Relaxed structures from a DFT study of these cases:
- a 2-atom Ru cluster on bare monoclinic HfO2(-111)
- a single Ru adatom on bare monoclinic HfO2(-111)
- a 3-atom Ru cluster on bare monoclinic HfO2(-111)
- a 4-atom Ru cluster on bare monoclinic HfO2(-111)
- a 5-atom Ru cluster on bare monoclinic HfO2(-111)
- a 6-atom Ru cluster on bare monoclinic HfO2(-111)

They can include metastable forms and reference structures, such as a clean host or a free molecule. Learned potentials proposed many of the starting structures, and made any amorphous part.

A slab (Hf36O72Ru3, net moment 6 μB), relaxed in PBEsol with the first 36 atoms held:
111
Lattice="11.8704 0 0 -4.9449 11.0328 0 0 0 27.3" pbc="T T F"
O 7.924 3.174 2
O 2.319 6.852 2
O -3.286 10.529 2
O 10.59 0.416 2.448
O 4.985 4.093 2.448
O -0.62 7.771 2.448
O 4.385 0.5 2.553
O -1.22 4.177 2.553
O 5.045 7.855 2.553
O 8.164 0.628 2.949
Hf 9.442 2.306 2.904
O 2.559 4.306 2.949
Hf 3.837 5.984 2.904
O -3.046 7.983 2.949
Hf -1.768 9.662 2.904
O 1.771 1.988 3.136
O 8.036 5.665 3.136
O 2.431 9.343 3.136
Hf 3.79 2.556 3.16
Hf -1.815 6.234 3.16
Hf 4.451 9.911 3.16
Hf 6.25 0.095 3.445
Hf 0.579 0.316 3.425
Hf 0.645 3.772 3.445
Hf 6.844 3.994 3.425
Hf 6.91 7.45 3.445
Hf 1.239 7.671 3.425
O 5.826 2.098 3.943
O 0.221 5.776 3.943
O 6.486 9.454 3.943
O -0.571 2.208 4.154
O 5.695 5.886 4.154
O 0.09 9.564 4.154
O 8.513 3.06 4.492
O 2.908 6.738 4.492
O -2.697 10.416 4.492
O 3.733 2.897 5.134
O -1.876 6.575 5.12
O 4.4 10.245 5.132
O 6.637 0.18 5.494
O 1.027 3.836 5.501
O 7.295 7.545 5.494
O 0.24 0.27 5.726
O 6.491 3.937 5.731
O 0.884 7.627 5.725
Hf 5.477 2.021 6.026
Hf -0.119 5.701 6.044
Hf 6.147 9.371 6.026
O 4.208 0.428 6.174
O -1.386 4.093 6.224
O 4.874 7.787 6.195
Hf -0.283 2.238 6.279
Hf 5.987 5.927 6.271
Hf 0.373 9.6 6.274
O 9.628 1.67 6.545
Hf 8.529 3.533 6.489
Hf 2.922 7.193 6.489
Hf -2.673 10.903 6.497
O 4.058 5.348 6.585
O -1.562 9.045 6.604
Hf 8.379 0.087 6.732
Hf -2.832 7.436 6.741
Hf 2.767 3.775 6.756
O 8.016 5.514 7.04
O 2.428 9.188 7.032
O 1.756 1.846 7.09
O 1.642 5.6 7.231
O 7.209 1.9 7.282
O -3.984 9.296 7.282
O -1.159 6.543 7.59
O 5.2 10.266 7.642
O 4.518 2.865 7.652
O -0.321 2.567 8.32
O 6.026 6.44 8.276
O 0.457 10.173 8.279
O 8.795 3.539 8.595
O 3.259 7.29 8.625
O -2.361 10.949 8.63
O 2.435 3.691 8.842
O -3.188 7.366 8.848
O 3.102 11.019 8.832
O 0.761 7.511 9.232
Hf 2.165 9.099 9.248
Hf 7.586 1.975 9.331
Hf 7.646 5.45 9.327
Hf -3.59 9.387 9.329
Hf 1.427 1.82 9.363
Hf 2.071 5.713 9.392
O 0.009 5.083 9.482
Hf 4.47 3.215 9.617
O 6.483 3.758 9.619
Hf -1.203 6.875 9.606
Hf 5.161 10.592 9.609
O 0.261 0.158 9.764
Hf -1.298 3.446 9.822
O 6.38 8.856 9.829
Hf 5.095 7.159 9.879
Hf -0.531 10.781 9.86
O 5.729 1.409 9.954
O 4.021 5.247 10.107
O 9.463 1.608 10.237
O -1.752 8.989 10.216
O 3.275 1.672 10.328
O -2.371 5.295 10.293
O 3.977 9.079 10.309
O 0.388 2.858 10.826
O 6.615 6.282 10.77
O 0.937 9.659 10.802
Ru 0.938 7.528 11.381
Ru 0.646 5.025 11.494
Ru 1.58 6.28 13.241

A slab (Hf36O72Ru3, net moment 6 μB), relaxed in rev-vdW-DF2 with the first 36 atoms held:
111
Lattice="11.8704 0 0 -4.9449 11.0328 0 0 0 27.3" pbc="T T F"
O 7.924 3.174 2
O 2.319 6.852 2
O -3.286 10.529 2
O 10.59 0.416 2.448
O 4.985 4.093 2.448
O -0.62 7.771 2.448
O 4.385 0.5 2.553
O -1.22 4.177 2.553
O 5.045 7.855 2.553
O 8.164 0.628 2.949
Hf 9.442 2.306 2.904
O 2.559 4.306 2.949
Hf 3.837 5.984 2.904
O -3.046 7.983 2.949
Hf -1.768 9.662 2.904
O 1.771 1.988 3.136
O 8.036 5.665 3.136
O 2.431 9.343 3.136
Hf 3.79 2.556 3.16
Hf -1.815 6.234 3.16
Hf 4.451 9.911 3.16
Hf 6.25 0.095 3.445
Hf 0.579 0.316 3.425
Hf 0.645 3.772 3.445
Hf 6.844 3.994 3.425
Hf 6.91 7.45 3.445
Hf 1.239 7.671 3.425
O 5.826 2.098 3.943
O 0.221 5.776 3.943
O 6.486 9.454 3.943
O -0.571 2.208 4.154
O 5.695 5.886 4.154
O 0.09 9.564 4.154
O 8.513 3.06 4.492
O 2.908 6.738 4.492
O -2.697 10.416 4.492
O 3.73 2.901 5.149
O -1.879 6.577 5.135
O 4.396 10.245 5.147
O 6.643 0.181 5.508
O 1.033 3.837 5.515
O 7.299 7.546 5.508
O 0.235 0.267 5.746
O 0.881 7.625 5.747
O 6.488 3.935 5.752
Hf 5.478 2.025 6.048
Hf 6.148 9.375 6.048
Hf -0.118 5.703 6.065
O 4.206 0.428 6.191
O -1.389 4.093 6.242
O 4.871 7.787 6.218
Hf -0.283 2.238 6.303
Hf 5.987 5.928 6.298
Hf 0.374 9.601 6.298
Hf 8.526 3.528 6.51
Hf 2.919 7.187 6.511
Hf -2.675 10.898 6.517
O 9.627 1.665 6.562
O 4.056 5.343 6.609
O -1.562 9.04 6.628
Hf 8.377 0.079 6.76
Hf 2.763 3.766 6.786
Hf -2.833 7.427 6.77
O 1.757 1.843 7.116
O 8.016 5.511 7.069
O 2.426 9.184 7.066
O 7.202 1.896 7.322
O 1.633 5.595 7.273
O -3.99 9.29 7.321
O -1.154 6.533 7.633
O 4.52 2.853 7.697
O 5.204 10.259 7.686
O 6.017 6.428 8.322
O 0.446 10.167 8.323
O -0.328 2.556 8.361
O 8.806 3.535 8.63
O 3.259 7.285 8.667
O -2.361 10.947 8.666
O 2.431 3.685 8.889
O -3.188 7.36 8.893
O 3.103 11.015 8.876
O 0.761 7.509 9.3
Hf 2.159 9.098 9.302
Hf 1.426 1.812 9.416
Hf 7.584 1.97 9.384
Hf 7.647 5.45 9.383
Hf -3.594 9.381 9.382
O 0.008 5.074 9.548
Hf 2.06 5.707 9.451
Hf 4.467 3.212 9.677
O 6.482 3.758 9.67
Hf -1.204 6.87 9.665
Hf 5.156 10.586 9.669
O 0.258 0.151 9.827
Hf -1.302 3.438 9.883
Hf 5.086 7.15 9.943
O 6.375 8.844 9.877
Hf -0.535 10.779 9.924
O 5.73 1.405 10.017
O 4.013 5.24 10.185
O 9.454 1.605 10.315
O -1.759 8.985 10.289
O 3.269 1.664 10.405
O 9.495 5.288 10.371
O 3.966 9.073 10.387
O 6.62 6.28 10.84
O 0.387 2.832 10.893
O 0.947 9.671 10.867
Ru 0.945 7.515 11.488
Ru 0.66 5.004 11.597
Ru 1.619 6.266 13.354

A slab (Hf36O72Ru4, net moment 6 μB), relaxed in r2SCAN+rVV10 with the first 36 atoms held:
112
Lattice="11.8704 0 0 -4.9449 11.0328 0 0 0 27.3" pbc="T T F"
O 7.924 3.174 2
O 2.319 6.852 2
O -3.286 10.529 2
O 10.59 0.416 2.448
O 4.985 4.093 2.448
O -0.62 7.771 2.448
O 4.385 0.5 2.553
O -1.22 4.177 2.553
O 5.045 7.855 2.553
O 8.164 0.628 2.949
Hf 9.442 2.306 2.904
O 2.559 4.306 2.949
Hf 3.837 5.984 2.904
O -3.046 7.983 2.949
Hf -1.768 9.662 2.904
O 1.771 1.988 3.136
O 8.036 5.665 3.136
O 2.431 9.343 3.136
Hf 3.79 2.556 3.16
Hf -1.815 6.234 3.16
Hf 4.451 9.911 3.16
Hf 6.25 0.095 3.445
Hf 0.579 0.316 3.425
Hf 0.645 3.772 3.445
Hf 6.844 3.994 3.425
Hf 6.91 7.45 3.445
Hf 1.239 7.671 3.425
O 5.826 2.098 3.943
O 0.221 5.776 3.943
O 6.486 9.454 3.943
O -0.571 2.208 4.154
O 5.695 5.886 4.154
O 0.09 9.564 4.154
O 8.513 3.06 4.492
O 2.908 6.738 4.492
O -2.697 10.416 4.492
O 3.74 2.887 5.132
O -1.871 6.576 5.135
O 4.387 10.255 5.119
O 6.636 0.189 5.498
O 1.036 3.855 5.495
O 7.295 7.507 5.501
O 0.225 0.275 5.729
O 6.506 3.95 5.729
O 0.886 7.619 5.736
Hf 5.492 2.021 6.031
Hf -0.121 5.702 6.027
Hf 6.146 9.385 6.047
O 4.22 0.435 6.212
O -1.394 4.109 6.168
O 4.883 7.775 6.224
Hf -0.29 2.24 6.275
Hf 5.98 5.915 6.28
Hf 0.381 9.605 6.291
Hf 8.545 3.55 6.495
O 4.022 5.352 6.544
Hf 2.927 7.222 6.49
Hf -2.675 10.868 6.492
O 9.649 1.689 6.604
O -1.548 9.021 6.584
Hf 8.378 0.076 6.743
Hf 2.775 3.769 6.724
Hf -2.839 7.45 6.753
O 1.777 1.83 7.038
O 2.412 9.198 7.047
O 8.028 5.524 7.094
O -3.965 9.277 7.216
O 7.226 1.941 7.287
O 1.605 5.59 7.282
O 4.548 2.927 7.64
O 5.105 10.219 7.596
O -1.081 6.535 7.653
O -0.202 2.819 8.278
O 5.946 6.244 8.321
O 0.395 10.076 8.307
O 8.854 3.583 8.626
O 3.205 7.22 8.595
O -2.339 10.944 8.637
O 2.445 3.679 8.822
O 8.022 0.012 8.859
O -3.157 7.381 8.851
O 0.108 0.169 9.22
Hf 1.509 1.754 9.243
Hf 7.621 2.029 9.335
Hf 1.993 5.659 9.332
Hf 7.694 5.498 9.362
Hf 2.022 9.145 9.361
Hf -3.592 9.392 9.392
O 6.264 8.77 9.502
Hf 4.505 3.263 9.606
Hf -1.113 6.846 9.619
Hf 5.066 10.558 9.62
O 0.893 7.43 9.655
O 5.713 1.51 9.822
O 6.536 3.838 9.764
Hf 4.974 7.139 9.822
Hf -1.192 3.421 9.863
O 0.132 5.077 9.946
Hf -0.53 10.89 9.92
O 9.461 1.635 10.232
O 3.865 5.295 10.243
O -1.526 8.853 10.183
O 3.31 1.767 10.298
O -2.327 5.33 10.336
O 3.894 8.979 10.322
O 0.285 2.315 10.799
O 6.652 6.517 10.823
O 1.009 9.995 10.801
Ru 0.261 0.182 11.415
Ru 6.956 8.673 11.605
Ru -2.53 9.617 11.905
Ru -4.144 10.213 13.452

A slab (Hf36O72Ru4, net moment 6 μB), relaxed in r2SCAN+rVV10 with the first 36 atoms held:
112
Lattice="11.8704 0 0 -4.9449 11.0328 0 0 0 27.3" pbc="T T F"
O 7.924 3.174 2
O 2.319 6.852 2
O -3.286 10.529 2
O 10.59 0.416 2.448
O 4.985 4.093 2.448
O -0.62 7.771 2.448
O 4.385 0.5 2.553
O -1.22 4.177 2.553
O 5.045 7.855 2.553
O 8.164 0.628 2.949
Hf 9.442 2.306 2.904
O 2.559 4.306 2.949
Hf 3.837 5.984 2.904
O -3.046 7.983 2.949
Hf -1.768 9.662 2.904
O 1.771 1.988 3.136
O 8.036 5.665 3.136
O 2.431 9.343 3.136
Hf 3.79 2.556 3.16
Hf -1.815 6.234 3.16
Hf 4.451 9.911 3.16
Hf 6.25 0.095 3.445
Hf 0.579 0.316 3.425
Hf 0.645 3.772 3.445
Hf 6.844 3.994 3.425
Hf 6.91 7.45 3.445
Hf 1.239 7.671 3.425
O 5.826 2.098 3.943
O 0.221 5.776 3.943
O 6.486 9.454 3.943
O -0.571 2.208 4.154
O 5.695 5.886 4.154
O 0.09 9.564 4.154
O 8.513 3.06 4.492
O 2.908 6.738 4.492
O -2.697 10.416 4.492
O 3.734 2.884 5.138
O -1.859 6.577 5.135
O 4.377 10.253 5.107
O 6.628 0.19 5.491
O 1.04 3.858 5.505
O 7.292 7.491 5.497
O 0.227 0.286 5.72
O 6.504 3.948 5.731
O 0.892 7.615 5.735
Hf 5.485 2.024 6.031
Hf -0.114 5.707 6.04
Hf 6.142 9.383 6.046
O 4.226 0.433 6.234
O -1.388 4.114 6.174
O 4.885 7.769 6.237
Hf -0.285 2.241 6.28
Hf 5.978 5.913 6.287
Hf 0.387 9.599 6.279
Hf 8.551 3.544 6.479
O 4.017 5.35 6.546
Hf 2.934 7.218 6.499
Hf -2.674 10.871 6.492
O 9.646 1.703 6.6
O -1.532 9.019 6.576
Hf 8.375 0.08 6.728
Hf 2.772 3.764 6.745
Hf -2.828 7.455 6.736
O 2.411 9.197 7.046
O 1.775 1.824 7.063
O 8.047 5.521 7.071
O -3.942 9.277 7.15
O 7.223 1.938 7.281
O 1.62 5.603 7.303
O 5.101 10.268 7.543
O 4.541 2.924 7.65
O -1.073 6.543 7.671
O -0.208 2.819 8.29
O 5.957 6.171 8.336
O 0.392 10.05 8.311
O 8.836 3.602 8.619
O 3.237 7.266 8.642
O -2.378 10.888 8.652
O 2.429 3.667 8.844
O -3.157 7.377 8.835
O 3.076 11.03 8.853
O 0.117 0.155 9.217
O 6.208 8.732 9.232
Hf 1.474 1.728 9.277
Hf 7.598 2.021 9.323
Hf 7.728 5.425 9.278
Hf 2.011 5.669 9.354
Hf 2.047 9.149 9.368
Hf -3.702 9.356 9.351
Hf 4.485 3.247 9.619
Hf -1.12 6.889 9.644
O 0.889 7.449 9.641
Hf 5.102 10.627 9.583
O 5.695 1.481 9.809
O 6.53 3.807 9.76
Hf 5.042 7.194 9.838
Hf -1.185 3.442 9.872
Hf -0.534 10.838 9.893
O 0.14 5.103 9.964
O 9.451 1.663 10.193
O 3.871 5.274 10.242
O 3.291 1.711 10.307
O -2.317 5.341 10.321
O -1.619 8.913 10.315
O 3.89 9.016 10.455
O 0.256 2.319 10.825
O 6.704 6.401 10.821
O 1.004 9.983 10.798
Ru 0.187 0.244 11.757
Ru -3.143 9.518 11.841
Ru 5.422 9.601 12.029
Ru 7.035 7.99 12.05

A slab (Hf36O72Ru4, net moment 6 μB), relaxed in r2SCAN+rVV10 with the first 36 atoms held:
112
Lattice="11.8704 0 0 -4.9449 11.0328 0 0 0 27.3" pbc="T T F"
O 7.924 3.174 2
O 2.319 6.852 2
O -3.286 10.529 2
O 10.59 0.416 2.448
O 4.985 4.093 2.448
O -0.62 7.771 2.448
O 4.385 0.5 2.553
O -1.22 4.177 2.553
O 5.045 7.855 2.553
O 8.164 0.628 2.949
Hf 9.442 2.306 2.904
O 2.559 4.306 2.949
Hf 3.837 5.984 2.904
O -3.046 7.983 2.949
Hf -1.768 9.662 2.904
O 1.771 1.988 3.136
O 8.036 5.665 3.136
O 2.431 9.343 3.136
Hf 3.79 2.556 3.16
Hf -1.815 6.234 3.16
Hf 4.451 9.911 3.16
Hf 6.25 0.095 3.445
Hf 0.579 0.316 3.425
Hf 0.645 3.772 3.445
Hf 6.844 3.994 3.425
Hf 6.91 7.45 3.445
Hf 1.239 7.671 3.425
O 5.826 2.098 3.943
O 0.221 5.776 3.943
O 6.486 9.454 3.943
O -0.571 2.208 4.154
O 5.695 5.886 4.154
O 0.09 9.564 4.154
O 8.513 3.06 4.492
O 2.908 6.738 4.492
O -2.697 10.416 4.492
O 3.741 2.89 5.131
O -1.869 6.578 5.134
O 4.389 10.26 5.121
O 6.637 0.189 5.498
O 1.036 3.857 5.494
O 7.295 7.511 5.501
O 0.223 0.275 5.729
O 6.504 3.949 5.729
O 0.885 7.62 5.736
Hf 5.492 2.021 6.031
Hf -0.12 5.702 6.026
Hf 6.145 9.386 6.049
O 4.219 0.434 6.207
O -1.393 4.108 6.167
O 4.881 7.776 6.216
Hf -0.29 2.241 6.276
Hf 5.981 5.915 6.276
Hf 0.381 9.607 6.293
Hf 8.545 3.55 6.496
O 4.025 5.352 6.547
Hf 2.927 7.224 6.49
Hf -2.676 10.872 6.488
O 9.65 1.686 6.61
O -1.549 9.023 6.59
Hf 8.377 0.073 6.745
Hf 2.775 3.769 6.723
Hf -2.84 7.449 6.752
O 1.776 1.832 7.035
O 2.412 9.198 7.047
O 8.027 5.524 7.089
O -3.967 9.28 7.222
O 7.226 1.94 7.286
O 1.607 5.593 7.281
O 4.545 2.921 7.641
O 5.104 10.211 7.605
O -1.084 6.529 7.651
O -0.2 2.823 8.277
O 5.956 6.27 8.314
O 0.408 10.09 8.307
O 8.853 3.587 8.624
O 3.209 7.226 8.596
O -2.334 10.955 8.633
O 2.444 3.68 8.82
O -3.163 7.377 8.846
O 8.02 0.015 8.863
O 0.105 0.172 9.22
Hf 1.504 1.759 9.246
Hf 7.617 2.035 9.332
Hf 1.998 5.662 9.33
Hf 7.694 5.507 9.368
Hf 2.021 9.153 9.371
Hf -3.57 9.402 9.382
O 6.279 8.785 9.548
Hf 4.503 3.266 9.605
Hf -1.109 6.845 9.614
O 0.899 7.432 9.648
Hf 5.069 10.576 9.625
O 5.713 1.512 9.824
O 6.532 3.844 9.752
Hf 4.98 7.143 9.816
Hf -1.193 3.423 9.862
O 0.134 5.078 9.939
Hf -0.54 10.894 9.915
O -1.513 8.851 10.127
O 9.457 1.642 10.227
O 3.869 5.297 10.24
O 3.31 1.769 10.3
O -2.329 5.33 10.335
O 3.905 8.984 10.333
O 0.284 2.326 10.799
O 6.644 6.52 10.825
O 0.99 9.991 10.81
Ru 0.3 0.199 11.419
Ru 7.048 8.737 11.602
Ru -2.436 9.491 11.966
Ru -4.027 10.193 13.464

A slab (Hf36O72Ru4, net moment 4 μB), relaxed in r2SCAN+rVV10 with the first 36 atoms held:
112
Lattice="11.8704 0 0 -4.9449 11.0328 0 0 0 27.3" pbc="T T F"
O 7.924 3.174 2
O 2.319 6.852 2
O -3.286 10.529 2
O 10.59 0.416 2.448
O 4.985 4.093 2.448
O -0.62 7.771 2.448
O 4.385 0.5 2.553
O -1.22 4.177 2.553
O 5.045 7.855 2.553
O 8.164 0.628 2.949
Hf 9.442 2.306 2.904
O 2.559 4.306 2.949
Hf 3.837 5.984 2.904
O -3.046 7.983 2.949
Hf -1.768 9.662 2.904
O 1.771 1.988 3.136
O 8.036 5.665 3.136
O 2.431 9.343 3.136
Hf 3.79 2.556 3.16
Hf -1.815 6.234 3.16
Hf 4.451 9.911 3.16
Hf 6.25 0.095 3.445
Hf 0.579 0.316 3.425
Hf 0.645 3.772 3.445
Hf 6.844 3.994 3.425
Hf 6.91 7.45 3.445
Hf 1.239 7.671 3.425
O 5.826 2.098 3.943
O 0.221 5.776 3.943
O 6.486 9.454 3.943
O -0.571 2.208 4.154
O 5.695 5.886 4.154
O 0.09 9.564 4.154
O 8.513 3.06 4.492
O 2.908 6.738 4.492
O -2.697 10.416 4.492
O 3.742 2.889 5.131
O -1.87 6.577 5.133
O 4.389 10.26 5.124
O 6.64 0.188 5.5
O 1.036 3.856 5.494
O 7.293 7.509 5.501
O 0.223 0.276 5.729
O 6.505 3.949 5.727
O 0.886 7.621 5.736
Hf 5.493 2.019 6.031
Hf -0.121 5.702 6.026
Hf 6.144 9.387 6.052
O 4.221 0.434 6.207
O -1.395 4.108 6.168
O 4.88 7.776 6.221
Hf -0.288 2.241 6.277
Hf 5.978 5.915 6.274
Hf 0.382 9.609 6.295
Hf 8.544 3.548 6.491
O 4.022 5.352 6.542
Hf 2.925 7.223 6.488
Hf -2.676 10.871 6.491
O 9.65 1.687 6.612
O -1.547 9.024 6.587
Hf 2.775 3.768 6.722
Hf -2.839 7.455 6.748
Hf 8.381 0.07 6.753
O 1.78 1.831 7.034
O 8.024 5.523 7.088
O 2.413 9.198 7.053
O -3.967 9.283 7.216
O 7.227 1.939 7.287
O 1.604 5.59 7.281
O 4.549 2.923 7.64
O 5.108 10.212 7.616
O -1.081 6.53 7.651
O -0.198 2.825 8.275
O 5.944 6.252 8.317
O 0.403 10.09 8.311
O 8.849 3.594 8.62
O 3.202 7.217 8.592
O -2.326 10.959 8.633
O 2.449 3.682 8.822
O -3.159 7.375 8.831
O 8.025 0.015 8.874
O 0.106 0.174 9.215
Hf 1.521 1.755 9.246
Hf 7.614 2.034 9.333
Hf 7.704 5.504 9.346
Hf 1.986 5.657 9.329
Hf 2.018 9.156 9.373
Hf -3.582 9.401 9.393
O 6.263 8.766 9.526
Hf 4.51 3.268 9.604
Hf -1.114 6.854 9.615
O 0.895 7.432 9.645
Hf 5.073 10.573 9.648
O 5.715 1.513 9.826
Hf -1.209 3.434 9.846
O 6.536 3.852 9.761
Hf 4.95 7.124 9.81
O 0.13 5.076 9.945
Hf -0.544 10.892 9.927
O -1.517 8.853 10.139
O 9.452 1.654 10.228
O 3.862 5.3 10.249
O 3.322 1.778 10.303
O -2.331 5.331 10.328
O 3.901 8.97 10.331
O 0.265 2.326 10.798
O 6.653 6.535 10.823
O 0.997 9.994 10.81
Ru 0.31 0.309 11.361
Ru 7.022 8.595 11.472
Ru -2.504 9.498 11.937
Ru -4.254 10.16 13.269

A slab (Hf36O72Ru4, net moment 4 μB), relaxed in PBEsol with the first 36 atoms held:
112
Lattice="11.8704 0 0 -4.9449 11.0328 0 0 0 27.3" pbc="T T F"
O 7.924 3.174 2
O 2.319 6.852 2
O -3.286 10.529 2
O 10.59 0.416 2.448
O 4.985 4.093 2.448
O -0.62 7.771 2.448
O 4.385 0.5 2.553
O -1.22 4.177 2.553
O 5.045 7.855 2.553
O 8.164 0.628 2.949
Hf 9.442 2.306 2.904
O 2.559 4.306 2.949
Hf 3.837 5.984 2.904
O -3.046 7.983 2.949
Hf -1.768 9.662 2.904
O 1.771 1.988 3.136
O 8.036 5.665 3.136
O 2.431 9.343 3.136
Hf 3.79 2.556 3.16
Hf -1.815 6.234 3.16
Hf 4.451 9.911 3.16
Hf 6.25 0.095 3.445
Hf 0.579 0.316 3.425
Hf 0.645 3.772 3.445
Hf 6.844 3.994 3.425
Hf 6.91 7.45 3.445
Hf 1.239 7.671 3.425
O 5.826 2.098 3.943
O 0.221 5.776 3.943
O 6.486 9.454 3.943
O -0.571 2.208 4.154
O 5.695 5.886 4.154
O 0.09 9.564 4.154
O 8.513 3.06 4.492
O 2.908 6.738 4.492
O -2.697 10.416 4.492
O 3.73 2.878 5.139
O -1.859 6.569 5.135
O 4.371 10.244 5.102
O 6.618 0.192 5.486
O 1.039 3.856 5.507
O 7.291 7.489 5.497
O 0.232 0.282 5.718
O 6.506 3.948 5.724
O 0.895 7.611 5.731
Hf 5.476 2.02 6.024
Hf -0.116 5.703 6.036
Hf 6.141 9.375 6.045
O -1.386 4.112 6.18
O 4.882 7.765 6.238
O 4.226 0.427 6.252
Hf -0.282 2.238 6.275
Hf 5.98 5.913 6.286
Hf 0.392 9.598 6.276
Hf 8.548 3.539 6.469
O 4.016 5.351 6.542
Hf 2.93 7.215 6.498
Hf -2.679 10.856 6.504
O 9.641 1.712 6.581
O -1.529 9.017 6.56
Hf 8.364 0.091 6.712
Hf -2.822 7.463 6.738
Hf 2.772 3.765 6.751
O 2.411 9.198 7.04
O 1.777 1.816 7.068
O 8.049 5.517 7.068
O -3.939 9.268 7.154
O 7.221 1.94 7.274
O 1.625 5.601 7.306
O 5.101 10.321 7.504
O 4.543 2.93 7.643
O -1.065 6.553 7.666
O -0.205 2.805 8.288
O 5.956 6.136 8.338
O 0.387 10.02 8.316
O 8.839 3.594 8.615
O 3.239 7.274 8.655
O -2.399 10.86 8.669
O 2.428 3.654 8.846
O -3.154 7.365 8.826
O 3.057 11.024 8.836
O 6.124 8.71 9.059
O 0.101 0.142 9.203
Hf 7.748 5.402 9.242
Hf 1.483 1.697 9.263
Hf 7.591 2.018 9.315
Hf 2.02 5.663 9.355
Hf 2.039 9.147 9.375
Hf -3.8 9.304 9.383
Hf 5.079 10.638 9.53
Hf 4.486 3.238 9.611
Hf -1.115 6.886 9.642
O 0.897 7.436 9.656
O 5.692 1.475 9.801
O 6.537 3.803 9.771
Hf 5.05 7.2 9.822
Hf -1.175 3.431 9.865
Hf -0.554 10.819 9.888
O 0.146 5.091 9.966
O 9.449 1.649 10.175
O 3.878 5.264 10.231
O 3.295 1.699 10.297
O -2.307 5.331 10.306
O -1.59 8.893 10.338
O 3.921 9.04 10.476
O 0.256 2.293 10.826
O 6.747 6.425 10.809
O 1.002 9.981 10.797
Ru 0.216 0.272 11.769
Ru 7.266 8.055 11.795
Ru -3.028 9.657 11.84
Ru 5.572 9.58 11.899

A slab (Hf36O72Ru4, net moment 4 μB), relaxed in rev-vdW-DF2 with the first 36 atoms held:
112
Lattice="11.8704 0 0 -4.9449 11.0328 0 0 0 27.3" pbc="T T F"
O 7.924 3.174 2
O 2.319 6.852 2
O -3.286 10.529 2
O 10.59 0.416 2.448
O 4.985 4.093 2.448
O -0.62 7.771 2.448
O 4.385 0.5 2.553
O -1.22 4.177 2.553
O 5.045 7.855 2.553
O 8.164 0.628 2.949
Hf 9.442 2.306 2.904
O 2.559 4.306 2.949
Hf 3.837 5.984 2.904
O -3.046 7.983 2.949
Hf -1.768 9.662 2.904
O 1.771 1.988 3.136
O 8.036 5.665 3.136
O 2.431 9.343 3.136
Hf 3.79 2.556 3.16
Hf -1.815 6.234 3.16
Hf 4.451 9.911 3.16
Hf 6.25 0.095 3.445
Hf 0.579 0.316 3.425
Hf 0.645 3.772 3.445
Hf 6.844 3.994 3.425
Hf 6.91 7.45 3.445
Hf 1.239 7.671 3.425
O 5.826 2.098 3.943
O 0.221 5.776 3.943
O 6.486 9.454 3.943
O -0.571 2.208 4.154
O 5.695 5.886 4.154
O 0.09 9.564 4.154
O 8.513 3.06 4.492
O 2.908 6.738 4.492
O -2.697 10.416 4.492
O -1.865 6.573 5.149
O 4.37 10.248 5.117
O 3.726 2.877 5.154
O 6.624 0.194 5.5
O 1.043 3.856 5.521
O 7.295 7.493 5.511
O 0.229 0.281 5.738
O 6.501 3.945 5.745
O 0.89 7.61 5.752
Hf 5.477 2.022 6.047
Hf -0.117 5.706 6.056
Hf 6.144 9.379 6.062
O -1.391 4.111 6.199
O 4.221 0.427 6.273
Hf -0.283 2.241 6.301
Hf 5.978 5.912 6.311
O 4.882 7.766 6.263
Hf 0.39 9.599 6.302
Hf 8.543 3.534 6.493
Hf 2.927 7.21 6.519
Hf -2.684 10.852 6.526
O 9.64 1.704 6.606
O 4.013 5.344 6.558
O -1.534 9.012 6.587
Hf 8.365 0.079 6.744
Hf 2.77 3.755 6.78
Hf -2.83 7.454 6.769
O 1.772 1.814 7.103
O 8.043 5.514 7.1
O 2.412 9.194 7.068
O -3.952 9.266 7.206
O 7.214 1.932 7.316
O 1.615 5.593 7.343
O 5.108 10.3 7.55
O 4.547 2.923 7.69
O -1.068 6.541 7.706
O -0.219 2.797 8.334
O 5.941 6.127 8.38
O 0.384 10.019 8.357
O 8.835 3.592 8.652
O 3.24 7.263 8.682
O -2.39 10.869 8.706
O 2.429 3.651 8.892
O -3.165 7.355 8.873
O 3.065 11.015 8.886
O 6.14 8.713 9.176
O 0.107 0.136 9.28
Hf 1.473 1.7 9.32
Hf 7.735 5.405 9.304
Hf 7.591 2.011 9.371
Hf 2.014 5.656 9.407
Hf 2.038 9.141 9.429
Hf -3.758 9.305 9.457
Hf 5.087 10.61 9.592
Hf 4.482 3.232 9.674
Hf -1.122 6.879 9.693
O 0.892 7.434 9.706
O 5.687 1.463 9.85
Hf -1.187 3.429 9.93
O 6.534 3.801 9.851
Hf 5.036 7.186 9.888
Hf -0.559 10.811 9.947
O 0.142 5.085 10.024
O 9.443 1.643 10.255
O 3.868 5.265 10.314
O 3.283 1.695 10.381
O -2.322 5.324 10.385
O -1.612 8.883 10.359
O 3.906 9.011 10.534
O 0.259 2.31 10.899
O 6.746 6.449 10.873
O 1.001 9.971 10.866
Ru 7.266 8.091 11.908
Ru 0.197 0.324 11.95
Ru 5.554 9.618 12.042
Ru -3.044 9.744 11.965
